Relaxed structures: Os3Al on amorphous ZrO2

The learned potential PET-MAD made the oxide and the electrode by melting and quenching. DFT then relaxed the atoms toward forces of 0.1 eV/Å.

A periodic stack of oxide and electrode (Al21O84Os61Zr42), relaxed in r2SCAN:
208
Lattice="10.5 0 0 0 10.5 0 0 0 26.1646" pbc="T T T"
Zr 4.638 9.615 0
Zr 3.642 2.317 0.313
O 3.163 4.314 0.263
O 6.318 5.882 0.379
Zr 9.767 9.583 0.5
Zr 3.785 6.169 0.614
Zr 0.039 6.252 0.7
O 8.645 7.686 1.013
O 6.015 8.556 0.978
Zr 10.435 2.401 1.085
O 0.429 4.329 1.118
O 3.612 0.354 1.237
O 0.609 8.19 1.209
Zr 7.05 1.585 1.349
O 0.532 0.473 1.408
O 5.245 3.062 1.628
O 8.133 10.237 1.638
O 7.941 3.373 1.723
O 2.142 6.139 1.931
Zr 6.565 4.851 2.129
O 2.588 2.489 2.22
O 4.793 6.256 2.491
Zr 7.388 8.477 2.551
Zr 2.247 0.291 2.75
O 3.133 8.754 2.836
O 10.443 6.072 2.977
O 0.074 2.732 3.146
Zr 1.517 4.338 3.054
O 7.6 6.317 3.147
O 6.232 1.141 3.151
Zr 1.321 7.733 3.224
Zr 4.514 2.597 3.601
O 8.981 8.472 3.766
O 0.882 9.706 3.751
O 6.017 4.133 3.987
Zr 4.336 7.582 4.035
O 6.109 8.705 4.099
O 8.876 0.914 4.31
O 3.36 0.972 4.273
O 3.19 3.989 4.262
Zr 9.117 6.452 4.515
O 2.562 6.69 4.529
O 0.733 4.29 4.981
Zr 6.957 0.766 5.094
Zr 9.831 2.593 5.213
O 0.317 7.637 5.186
Zr 9.873 9.696 5.264
O 5.409 2.151 5.468
O 8.616 4.652 5.57
O 3.187 9.06 5.618
O 0.363 0.956 5.897
Zr 6.569 3.909 5.936
O 5.081 7.037 6.006
O 7.862 2.303 6.207
Zr 2.358 4.173 6.244
O 8.355 7.334 6.204
O 8.061 9.875 6.201
Zr 3.746 0.419 6.345
O 5.597 10.192 6.295
Zr 1.926 7.809 6.489
Zr 6.554 8.399 6.597
O 3.01 2.351 6.687
O 4.696 4.457 6.77
O 2.752 6.032 7.179
Al 9.028 4.71 7.444
Al 4.631 6.163 7.533
Al 0.56 0.895 7.696
Al 8.953 7.483 7.923
Al 5.13 3.658 8.341
Os 0.178 3.275 8.429
Os 0.574 8.965 8.425
Al 2.617 2.245 8.512
Os 7.603 2.528 8.558
Os 7.049 5.405 8.84
Os 2.775 10.286 8.904
Al 7.669 10.435 8.927
Os 2.186 4.916 9.042
Os 6.719 7.91 9.196
Os 10.279 5.991 9.375
Os 5.166 1.528 9.641
Al 2.237 7.436 9.625
Os 9.825 1.306 10.031
Os 5.038 9.574 9.955
Os 4.604 6.324 10.11
Os 9.337 8.628 10.224
Os 8.865 3.864 10.311
Os 3.685 3.564 10.458
Os 6.217 3.823 10.61
Os 0.783 3.618 10.912
Al 8.135 6.431 10.852
Os 1.006 10.027 10.862
Os 7.492 1.55 11.064
Al 3.056 1.081 11.207
Os 7.163 9.441 11.326
Os 3.297 8.852 11.45
Os 2.252 5.556 11.611
Os 0.684 7.69 11.854
Os 5.298 0.565 12.318
Os 0.785 1.571 12.42
Os 4.713 4.982 12.386
Os 10.158 5.408 12.41
Os 5.891 7.451 12.377
Os 9.276 10.345 12.461
Os 8.884 3.121 12.779
Al 2.772 3.193 12.798
Os 7.288 5.21 12.885
Os 8.676 7.815 12.872
Os 6.282 2.842 13.052
Os 2.864 7.316 13.368
Os 1.46 9.582 13.457
Al 4.35 9.256 13.866
Os 6.902 9.457 13.968
Os 3.239 1.068 14.123
Os 0.43 3.472 14.296
Os 2.346 5.075 14.383
Os 0.515 7.254 14.443
Os 8.353 1.308 14.531
Al 4.872 6.248 14.536
Os 9.114 5.379 14.733
Os 7.169 7.008 14.846
Os 0.685 1.002 14.933
Os 4.314 3.622 14.918
Os 9.433 9.482 14.92
Al 5.681 1.186 14.951
Al 6.771 4.126 15.308
Os 2.856 7.167 16.076
Os 3.093 9.923 16.067
Os 5.162 8.36 16.177
Os 9.117 3.36 16.271
Os 0.642 5.237 16.372
Os 3.268 1.95 16.545
Os 9.288 7.191 16.499
Os 0.862 8.97 16.53
Os 7.232 10.022 16.463
Os 9.587 0.896 16.817
Os 1.014 2.774 16.932
Os 5.423 5.777 16.926
Os 7.166 1.915 16.96
Al 3.019 4.722 17.037
Os 5.27 3.215 17.465
Al 7.902 5.083 17.604
Os 7.136 7.68 17.569
Al 4.965 0.207 17.671
Al 9.288 9.234 17.93
Al 1.407 0.475 17.975
Al 1.077 7.021 18.004
O 8.102 4.832 19.401
O 5.624 3.562 19.487
O 6.816 7.853 19.549
O 5.027 10.322 19.453
Zr 5.857 6.078 19.735
O 9.178 9.436 19.705
O 1.305 0.266 19.788
O 0.956 6.885 19.82
Zr 7.117 9.975 19.834
Zr 10.312 4.917 19.924
O 3.784 5.593 19.913
O 3.076 2.005 20.466
Zr 0.509 8.899 20.459
O 7.435 1.273 20.603
O 9.763 3.028 20.594
O 1.621 4.149 20.59
Zr 7.45 3.25 20.711
O 2.577 8.649 20.692
Zr 3.39 0.025 20.759
Zr 4.048 3.723 20.771
Zr 1.08 2.292 21.243
O 4.941 7.279 21.307
O 6.159 4.96 21.438
Zr 2.914 6.705 21.433
O 9.695 5.808 21.549
O 7.268 9.182 21.885
O 5.373 2.763 22.208
O 1.964 0.503 22.252
O 10.318 8.882 22.273
O 4.783 10.468 22.285
O 3.682 4.849 22.472
O 8.086 3.741 22.619
Zr 5.426 8.602 22.688
O 1.611 6.275 23.042
O 1.584 2.951 23.103
O 3.376 8.16 23.136
Zr 8.756 9.922 23.136
O 9.941 1.127 23.353
Zr 9.099 5.442 23.385
Zr 5.658 4.636 23.501
O 7.291 0.854 23.587
Zr 5.338 1.485 23.791
O 7.146 6.172 23.802
Zr 1.557 0.945 24.152
Zr 8.505 2.464 24.235
Zr 2.517 4.554 24.252
Zr 1.909 7.886 24.405
O 4.037 3.025 24.471
O 6.597 3.188 24.649
O 9.798 3.97 24.559
O 5.886 8.648 24.613
O 3.582 0.483 24.719
O 4.281 5.739 24.668
O 0.855 9.638 24.92
O 8.59 9.166 24.954
O 9.394 6.573 25.112
O 1.631 6.161 25.516
Zr 7.324 7.372 25.565
O 1.571 2.207 25.793
O 5.721 1.024 26.017
O 3.327 8.079 25.951
O 8.903 1.581 26.142

A periodic stack of oxide and electrode (Al21O84Os61Zr42), relaxed in r2SCAN:
208
Lattice="10.5 0 0 0 10.5 0 0 0 26.5955" pbc="T T T"
Zr 1.991 3.504 0.117
O 3.052 1.588 0.258
Zr 9.31 3.558 0.399
O 0.4 4.969 0.865
O 0.438 2.446 1.134
O 3.054 6.941 1.194
O 0.252 7.563 1.278
Zr 9.21 9.059 1.288
O 8.106 2.375 1.445
O 8.303 5.174 1.455
Zr 2.179 8.858 1.585
O 0.576 10.087 1.566
O 3.33 3.872 1.66
O 5.742 5.723 1.737
O 5.807 1.6 1.759
Zr 3.874 1.789 2.179
O 3.625 10.228 2.294
O 8.784 0.125 2.486
Zr 3.822 5.649 2.608
Zr 10.435 6.071 2.722
O 8.324 7.908 2.697
Zr 0.123 1.208 2.804
Zr 7.139 5.144 3.14
O 1.999 1.909 3.268
Zr 7.38 1.339 3.38
O 1.803 5.71 3.462
O 6.729 3.308 3.625
O 2.21 8.589 3.587
O 6.186 10.015 3.557
O 9.269 2.266 3.921
O 9.15 5.098 3.925
O 4.17 7.261 4.061
Zr 4.236 9.386 4.127
O 4.32 1.889 4.219
O 4.906 4.825 4.209
O 10.411 7.278 4.449
Zr 7.487 8.678 4.41
O 7.119 6.504 4.706
O 0.569 0.448 4.839
O 8.476 10.285 4.989
Zr 1.884 7.168 5.093
Zr 2.357 1.519 5.229
Zr 5.503 3.087 5.37
O 7.119 1.914 5.574
O 3.351 10.331 5.555
Zr 5.226 6.402 5.7
O 5.707 8.62 5.656
Zr 9.157 6.038 5.839
Zr 9.247 2.35 5.945
O 0.892 2.866 6.031
O 3.194 5.818 6.157
Zr 10.021 9.642 6.177
O 8.582 8.024 6.26
O 1.331 8.717 6.323
O 8.861 4.15 6.529
O 5.931 4.63 6.601
O 0.634 5.887 6.551
O 3.557 2.76 6.683
Zr 1.91 4.314 7.064
O 9.709 0.826 7.316
Al 5.532 8.682 7.479
Os 3.665 6.948 7.886
Al 1.758 8.892 8.082
Os 7.568 7.317 8.171
Al 6.422 5.064 8.257
Al 3.775 2.651 8.542
Os 1.177 6.372 8.828
Os 10.458 0.093 9.004
Os 9.781 8.171 9.023
Al 9.283 5.496 9.244
Os 3.946 9.348 9.257
Os 3.54 4.991 9.501
Os 1 3.408 9.682
Os 6.185 3.158 9.817
Os 5.44 7.029 9.88
Os 2.227 0.967 10.048
Os 4.911 0.973 10.031
Os 2.827 7.462 10.366
Os 8.74 3.435 10.465
Al 6.396 9.386 10.59
Os 7.539 1.155 10.717
Os 7.964 7.285 10.711
Os 9.1 9.643 11.039
Os 10.261 1.59 11.092
Os 6.521 5.029 11.237
Os 0.35 7.272 11.191
Os 3.845 3.164 11.406
Os 1.669 5.042 11.356
Al 1.215 9.65 11.594
Os 4.146 5.795 11.911
Al 3.828 10.051 11.888
Os 9.075 5.403 12.08
Al 5.674 1.603 12.378
Os 1.95 1.943 12.451
Os 5.331 8.085 12.574
Os 8.329 2.124 12.855
Os 2.617 7.802 12.968
Os 0.146 3.508 13.109
Os 9.281 8.068 13.117
Al 7.116 6.502 13.27
Os 7.432 10.015 13.273
Os 10.103 0.058 13.408
Os 5.282 4.041 13.547
Os 0.637 6.07 13.544
Os 2.669 4.371 13.631
Os 2.312 10.378 13.955
Os 5.011 10.329 14.168
Os 4.433 6.371 14.406
Al 8.519 3.968 14.537
Os 3.657 2.139 14.574
Os 6.427 1.978 14.777
Os 0.824 8.498 14.783
Os 1.001 1.895 15.041
Os 9.093 6.463 15.089
Os 6.203 8.209 15.131
Al 8.802 1.201 15.304
Os 6.776 5.505 15.468
Os 3.501 8.67 15.511
Os 8.815 8.999 15.479
Os 0.572 4.434 15.616
Al 2.196 6.323 15.636
Os 5.026 3.67 16.203
Al 4.235 0.624 16.502
Os 6.792 10.456 16.516
Os 0.153 10.43 16.677
Os 7.713 3.1 16.796
Os 2.566 2.847 16.876
Os 4.769 6.547 16.923
Os 10.078 2.597 17.15
Os 10.451 7.545 17.115
Os 7.468 7.459 17.283
Al 9.186 5.259 17.482
Os 2.213 9.474 17.52
Al 5.208 8.88 17.627
Al 6.59 5.094 17.97
Os 2.599 7.069 17.993
Al 5.963 1.902 18.138
Al 8.775 9.521 18.073
Al 3.756 4.633 18.16
Os 1.151 4.989 18.19
Os 2.929 1.235 18.526
Al 0.431 1.011 18.971
O 4.989 9.195 19.347
O 6.044 2.466 19.858
O 4.287 4.563 19.857
Zr 10.217 7.479 19.893
O 8.841 9.147 19.872
O 1.675 3.976 20.06
O 8.876 3.028 20.226
Zr 6.7 8.684 20.253
O 1.619 7.629 20.497
Zr 2.745 5.768 20.634
Zr 3.277 9.033 20.554
O 0.109 0.696 20.705
O 3.091 0.9 20.714
Zr 4.181 2.713 20.706
Zr 10.313 4.164 20.854
O 9.325 5.995 20.964
O 7.196 10.457 21.148
O 4.08 7.143 21.287
Zr 7.335 3.005 21.481
O 6.884 7.303 21.679
O 5.017 9.369 21.804
Zr 9.142 10.248 21.881
O 9.951 8.449 22.065
O 1.974 9.44 22.16
O 5.455 2.189 22.309
O 3.494 3.872 22.336
Zr 1.732 0.886 22.372
O 1.539 5.82 22.375
O 0.893 2.961 22.507
O 6.597 4.559 22.635
O 8.049 1.628 22.743
O 9.048 4.05 22.653
Zr 8.229 6.039 22.857
Zr 6.093 0.255 22.951
Zr 5.112 7.469 23.041
Zr 1.088 7.78 23.221
O 10.425 0.617 23.372
Zr 2.01 4.315 23.696
O 7.714 9.75 23.696
O 3.09 0.869 23.812
Zr 9.656 2.455 23.848
O 9.968 6.443 23.829
O 3.115 7.802 23.84
Zr 5.152 3.714 24.044
O 4.482 5.762 24.127
O 7.008 6.965 24.219
O 5.246 9.283 24.232
O 5.671 1.596 24.817
O 3.325 3.483 25.036
O 0.576 3.352 25.122
O 0.752 8.129 25.149
Zr 6.973 8.85 25.424
Zr 3.956 0.256 25.529
O 8.528 2.32 25.491
O 1.909 5.623 25.452
O 8.783 5.072 25.599
O 6.174 4.164 25.725
Zr 3.504 7.071 25.695
Zr 10.33 6.494 25.9
O 5.504 7.336 26.186
O 3.091 9.092 26.301
O 8.422 7.595 26.437
Zr 6.947 5.834 26.455
O 5.729 10.198 26.495
O 8.203 10.205 26.484
Zr 6.949 1.369 26.582

A periodic stack of oxide and electrode (Al21O84Os61Zr42), relaxed in r2SCAN:
208
Lattice="10.5 0 0 0 10.5 0 0 0 25.9761" pbc="T T T"
Zr 7.408 9.738 0.011
O 2.673 2.366 0.084
O 5.368 5.614 0.09
O 9.17 3.509 0.248
Zr 3.709 4.283 0.159
Zr 7.243 2.378 0.258
O 5.184 2.679 0.282
O 1.355 8.368 0.645
O 0.571 0.995 0.83
O 9.38 9.101 0.872
O 5.875 0.389 1.046
O 2.534 5.812 0.992
O 8.354 0.844 1.065
O 7.708 6.128 1.143
O 3.204 10.455 1.35
O 10.379 6.029 1.631
Zr 5.693 6.929 1.615
O 0.974 3.537 1.713
O 7.018 8.515 1.897
O 4.295 8.292 1.958
O 7.269 3.355 2.116
Zr 2.192 1.744 2.184
O 3.716 3.991 2.314
Zr 9.351 4.083 2.292
Zr 8.877 7.383 2.428
Zr 9.695 0.157 2.477
Zr 2.228 8.738 2.457
Zr 5.093 10.152 2.841
O 4.119 1.521 2.913
O 1.278 0.081 3.043
Zr 1.973 5.089 2.961
Zr 5.49 2.975 3.095
O 9.704 2.171 3.154
O 10.358 8.582 3.237
O 8.49 5.545 3.43
O 5.691 6.202 3.446
O 2.158 7.021 3.549
O 6.342 1.16 3.822
O 3.433 9.659 3.986
O 0.182 4.51 4.099
O 8.597 10.253 4.129
O 1.963 2.319 4.161
O 6.002 9.156 4.598
O 8.312 7.588 4.694
O 5.361 3.525 4.942
O 2.766 5.004 4.972
Zr 10.451 2.548 5.061
Zr 6.156 7.173 5.068
Zr 2.295 0.331 5.173
Zr 9.882 8.937 5.346
Zr 7.05 0.151 5.42
O 0.202 0.581 5.431
Zr 9.173 5.619 5.356
O 8.637 3.524 5.583
O 0.215 6.846 5.694
Zr 2.361 6.845 5.842
O 1.528 8.923 5.761
O 4.375 7.416 5.971
O 3.762 1.372 6.113
Zr 3.437 3.399 6.079
O 7.164 5.791 6.332
O 1.449 2.95 6.431
Zr 6.802 3.584 6.644
O 8.486 9.855 6.694
O 6.517 1.522 6.909
O 4.85 4.294 7.203
Al 1.503 9.031 7.634
Os 4.164 8.482 7.72
Os 3.424 0.315 7.916
Os 10.249 6.99 7.883
Al 7.849 6.12 8.06
Al 9.312 9.42 8.238
Os 1.202 2.817 8.319
Os 9.849 4.309 8.63
Os 2.215 6.823 8.637
Al 6.006 1.627 8.718
Al 4.849 4.186 8.952
Os 0.968 0.445 9.084
Os 7.454 3.718 9.245
Al 9.361 1.786 9.366
Os 5.525 8.039 9.575
Os 3.325 2.256 9.747
Os 8.361 7.775 9.942
Al 2.091 4.581 9.957
Os 2.873 8.992 9.963
Al 7.226 9.922 10.122
Os 10.336 6.062 10.318
Os 4.734 0.21 10.353
Os 6.743 5.785 10.354
Os 0.239 8.724 10.379
Os 4.263 5.948 10.537
Os 7.427 1.708 10.999
Os 9.537 3.744 11.214
Al 2.175 0.454 11.304
Os 5.41 3.583 11.375
Os 1.941 6.905 11.359
Os 10.092 0.833 11.663
Os 1.475 2.872 11.838
Al 4.118 8.295 12.025
Os 6.683 8.003 12.092
Os 8.575 6.071 12.251
Al 9.042 8.898 12.329
Os 3.877 1.81 12.518
Os 6.014 10.313 12.47
Os 3.198 4.798 12.555
Os 1.312 9.047 12.676
Os 7.52 3.711 12.856
Os 0.538 5.192 12.916
Os 5.747 5.715 12.904
Os 8.028 1.087 13.48
Os 10.039 2.757 13.557
Os 1.539 0.968 13.833
Os 2.353 6.973 13.852
Os 3.724 10.053 13.921
Al 5.058 3.437 13.972
Os 2.022 3.423 14.314
Os 9.935 10.151 14.33
Os 7.601 7.228 14.355
Os 10.355 7.508 14.447
Os 5.091 7.874 14.435
Os 5.708 1.03 14.673
Os 9.1 5.055 14.679
Os 3.87 5.374 15.184
Os 7.292 9.582 15.233
Os 1.74 9.13 15.309
Os 3.393 1.679 15.446
Os 7.663 2.854 15.419
Al 6.592 5.23 15.406
Os 1.063 5.462 15.625
Al 10.4 3.184 16.095
Os 4.677 9.734 16.393
Os 0.766 0.824 16.453
Os 5.362 3.291 16.46
Al 3.402 7.489 16.474
Os 8.727 1.02 16.635
Os 9.713 9.114 16.604
Al 8.819 6.605 16.779
Os 6.248 7.461 16.76
Al 2.595 3.931 17.052
Os 0.805 7.283 17.273
Al 6.218 1.149 17.356
Os 4.963 5.644 17.474
Al 2.388 9.889 17.635
Os 3.549 1.732 17.838
Os 7.342 9.447 17.752
Al 8.521 3.284 18.037
Os 0.169 4.638 18.122
Al 1.092 2.26 18.445
O 1.978 7.287 18.883
O 5.268 1.399 19.044
Zr 4.746 9.81 19.358
O 2.551 9.87 19.424
O 7.587 3.773 19.493
O 4.83 5.151 19.47
Zr 5.597 3.337 19.7
O 10.148 8.67 19.673
O 6.764 9.789 19.752
Zr 3.433 6.437 19.971
O 9.784 5.071 20.079
Zr 0.399 6.814 20.163
O 1.208 1.689 20.274
O 4.687 7.941 20.314
O 7.16 6.838 20.501
Zr 8.249 8.734 20.453
Zr 0.886 10.002 20.585
Zr 0.495 3.552 20.928
Zr 8.075 5.188 21.199
O 1.705 5.368 21.157
O 4.428 0.135 21.337
O 4.324 2.938 21.338
O 1.637 8.11 21.41
O 9.387 10.386 21.534
O 6.368 4.253 21.646
O 9.396 7.112 21.732
Zr 3.036 1.546 21.988
O 9.325 3.119 22.014
O 4.102 5.98 21.99
Zr 5.719 7.172 22.034
O 6.837 1.494 22.245
O 1.758 10.475 22.326
O 7.125 8.866 22.364
O 1.799 3.134 22.526
O 4.464 8.512 22.948
Zr 5.697 10.297 22.942
Zr 8.808 1.214 22.955
Zr 5.727 3.082 23.117
Zr 2.636 5.003 23.065
O 7.315 6.188 23.102
Zr 2.434 8.623 23.272
O 4.351 1.429 23.617
Zr 8.903 7.842 23.617
O 4.163 4.141 24.052
O 2.437 6.723 24.145
O 0.438 8.232 24.169
O 10.394 1.467 24.302
O 8.976 9.814 24.309
O 7.06 3.759 24.534
O 7.277 1.06 24.622
O 9.5 6.191 24.802
O 2.394 10.057 24.761
O 1.506 4.516 24.929
O 5.429 9.808 24.882
O 7.374 7.819 25.073
Zr 7.511 5.671 25.204
Zr 0.346 9.962 25.391
Zr 4.162 0.701 25.749
Zr 0.559 2.829 25.651
Zr 0.937 6.557 25.742

A periodic stack of oxide and electrode (Al21O84Os61Zr42), relaxed in r2SCAN:
208
Lattice="10.5 0 0 0 10.5 0 0 0 25.8048" pbc="T T T"
Zr 7.387 8.889 0.03
O 8.222 0.278 0.103
Zr 6.741 1.927 0.153
O 8.695 3.293 0.206
O 6.16 4.191 0.158
Zr 7.884 5.541 0.198
Zr 4.003 10.148 0.307
Zr 4.362 5.385 0.493
O 2.538 6.294 0.756
O 10.42 1.482 1.177
O 8.376 7.459 1.22
O 2.628 0.926 1.409
O 0.161 9.283 1.371
O 5.145 1.246 1.532
O 0.486 3.99 1.531
O 5.941 9.224 1.542
O 3.414 3.98 1.616
O 3.305 8.886 1.725
O 0.35 6.775 1.982
O 7.468 1.892 2.135
O 8.008 4.782 2.133
O 5.289 6.261 2.074
Zr 9.193 2.958 2.255
Zr 1.746 5.338 2.367
Zr 0.998 0.258 2.556
Zr 3.704 2.22 2.72
Zr 6.533 0.148 3.013
Zr 9.425 7.863 3.029
Zr 4.357 7.965 3.066
O 8.34 9.644 3.209
Zr 6.567 5.184 3.47
O 10.101 1.487 3.602
O 2.882 6.524 3.707
O 5.089 3.704 3.82
O 2.185 1.423 3.903
O 9.957 4.035 3.946
O 4.909 1.131 4.139
O 2.309 3.995 4.086
O 7.875 6.741 4.051
O 0.29 9.313 4.123
O 5.743 9.041 4.214
O 3.109 8.999 4.478
O 7.541 1.176 4.708
Zr 0.776 2.748 4.823
O 5.318 6.29 4.8
O 10.402 6.752 4.754
O 7.443 4.049 4.967
Zr 9.18 0.062 5.066
Zr 3.7 5.053 5.177
Zr 6.049 2.466 5.36
Zr 1.61 7.926 5.356
Zr 9.251 5.253 5.516
Zr 6.702 7.69 5.717
O 8.204 8.994 5.844
Zr 4.148 10.086 5.914
O 0.159 1.23 6.05
O 2.523 6.117 6.349
O 4.406 3.482 6.421
O 0.156 3.99 6.41
O 5.663 0.859 6.556
O 7.755 6.163 6.627
O 5.022 8.377 6.608
Al 0.854 0.642 7.542
Os 1.969 9.017 7.783
Os 8.393 9.318 7.9
Al 3.896 2.894 8.086
Al 2.2 6.434 8.142
Al 8.499 1.338 8.271
Al 8.232 6.641 8.281
Al 4.359 8.4 8.3
Os 0.145 3.659 8.401
Os 10.375 7.968 8.358
Os 6.062 0.183 8.491
Os 3.403 0.394 8.712
Os 8.259 3.785 9.189
Os 1.643 2.01 9.495
Os 2.553 4.501 9.626
Os 6.545 8.285 9.602
Os 10.233 5.683 9.697
Os 10.366 10.312 9.666
Os 6.505 2.143 9.853
Os 4.987 4.072 10.108
Os 6.804 5.773 10.107
Os 4.428 6.666 10.104
Os 7.956 10.298 10.424
Al 9.551 2.191 10.623
Os 0.573 7.933 10.73
Os 4.899 10.12 10.726
Os 2.356 9.645 10.771
Al 3.734 1.881 11.126
Os 8.531 7.501 11.13
Al 8.632 4.617 11.54
Al 2.307 6.245 11.54
Os 0.981 3.9 11.593
Os 0.999 1.005 11.834
Os 4.172 8.078 12.163
Os 6.353 3.627 12.275
Os 6.691 8.848 12.3
Os 6.351 0.955 12.376
Os 3.782 4.22 12.371
Os 10.387 6.134 12.397
Al 6.086 6.252 12.509
Al 9.979 9.215 12.542
Os 8.899 0.952 12.832
Os 3.196 10.389 13.067
Os 1.748 8.067 13.303
Os 2.268 2.478 13.452
Os 9.796 3.067 13.482
Os 8.411 7.351 13.677
Os 4.743 2.24 13.842
Al 3.62 6.245 13.925
Os 7.917 4.762 14.039
Os 1.471 4.835 14.09
Os 0.783 0.16 14.293
Os 7.792 9.717 14.506
Os 5.428 4.561 14.572
Al 5.387 10.318 14.587
Al 7.405 2.062 14.691
Os 5.927 7.578 14.714
Os 3.587 8.678 15.085
Al 9.907 6.006 15.214
Os 10.252 8.609 15.203
Os 2.919 0.907 15.511
Os 0.852 2.534 15.499
Os 1.734 7.002 15.692
Os 3.224 3.634 15.933
Os 9.421 0.845 15.991
Os 9.095 3.629 16.04
Os 5.456 2.011 16.28
Os 6.967 5.628 16.348
Os 4.261 6.29 16.318
Os 8.058 7.873 16.419
Al 1.052 4.716 16.909
Os 6.937 10.336 16.91
Al 1.4 10.128 17.141
Os 4.486 10.191 17.252
Os 7.521 2.535 17.53
Al 5.16 4.254 17.537
Os 0.227 7.515 17.609
Al 5.758 7.877 17.572
Os 9.078 5.529 17.709
Os 3.064 8.105 17.672
Os 9.334 9.666 17.707
Al 3.399 1.974 17.757
O 1.095 0.151 18.915
O 5.97 7.08 19.169
O 5.109 4.422 19.365
O 3.298 1.863 19.523
O 0.937 3.459 19.528
O 7.41 2.295 19.611
Zr 7.979 0.349 19.75
O 8.458 6.03 19.71
O 0.626 6.981 19.698
Zr 7.202 4.3 19.817
O 3.121 8.277 19.794
Zr 10.458 5.073 20.074
Zr 0.956 8.897 20.151
O 6.38 9.553 20.187
Zr 4.257 10.259 20.226
Zr 1.222 1.68 20.332
Zr 4.246 6.637 20.298
Zr 7.442 7.692 20.452
O 9.075 9.097 20.577
O 9.777 1.342 20.83
Zr 4.187 3.238 20.889
O 3.091 5.093 20.852
O 2.375 10.236 21.193
O 8.866 4.113 21.301
O 4.921 1.309 21.504
O 6.134 3.749 21.616
O 5.934 6.773 21.617
O 2.205 2.377 21.936
O 7.656 0.393 22.01
O 0.624 5.443 22.056
O 8.583 7.194 22.25
O 3.459 7.216 22.299
O 0.601 8.835 22.265
O 4.705 9.305 22.277
Zr 8.769 2.169 22.442
Zr 9.119 9.247 22.724
O 3.91 3.832 22.818
Zr 2.47 5.507 22.951
Zr 5.876 0.266 23.082
Zr 9.311 5.491 23.069
Zr 2.558 9.008 23.223
O 9.677 0.586 23.52
Zr 5.402 7.511 23.529
O 9.82 3.45 23.571
O 7.011 8.967 23.635
Zr 5.8 3.932 23.679
O 7.085 2.199 23.805
Zr 2.868 2.275 23.862
O 7.509 5.078 23.89
O 3.43 0.323 24.038
O 1.676 7.064 24.088
O 4.535 5.68 24.247
O 1.98 4.166 24.53
O 1.138 1.701 24.787
O 4.73 2.522 24.783
O 4.118 8.475 24.751
O 9.491 8.649 24.775
O 9.835 5.783 25.107
O 1.526 9.401 25.054
O 5.851 0.137 25.152
O 6.52 7.022 25.312
Zr 10.317 0.124 25.42
Zr 0.256 3.402 25.382
Zr 0.688 7.563 25.784
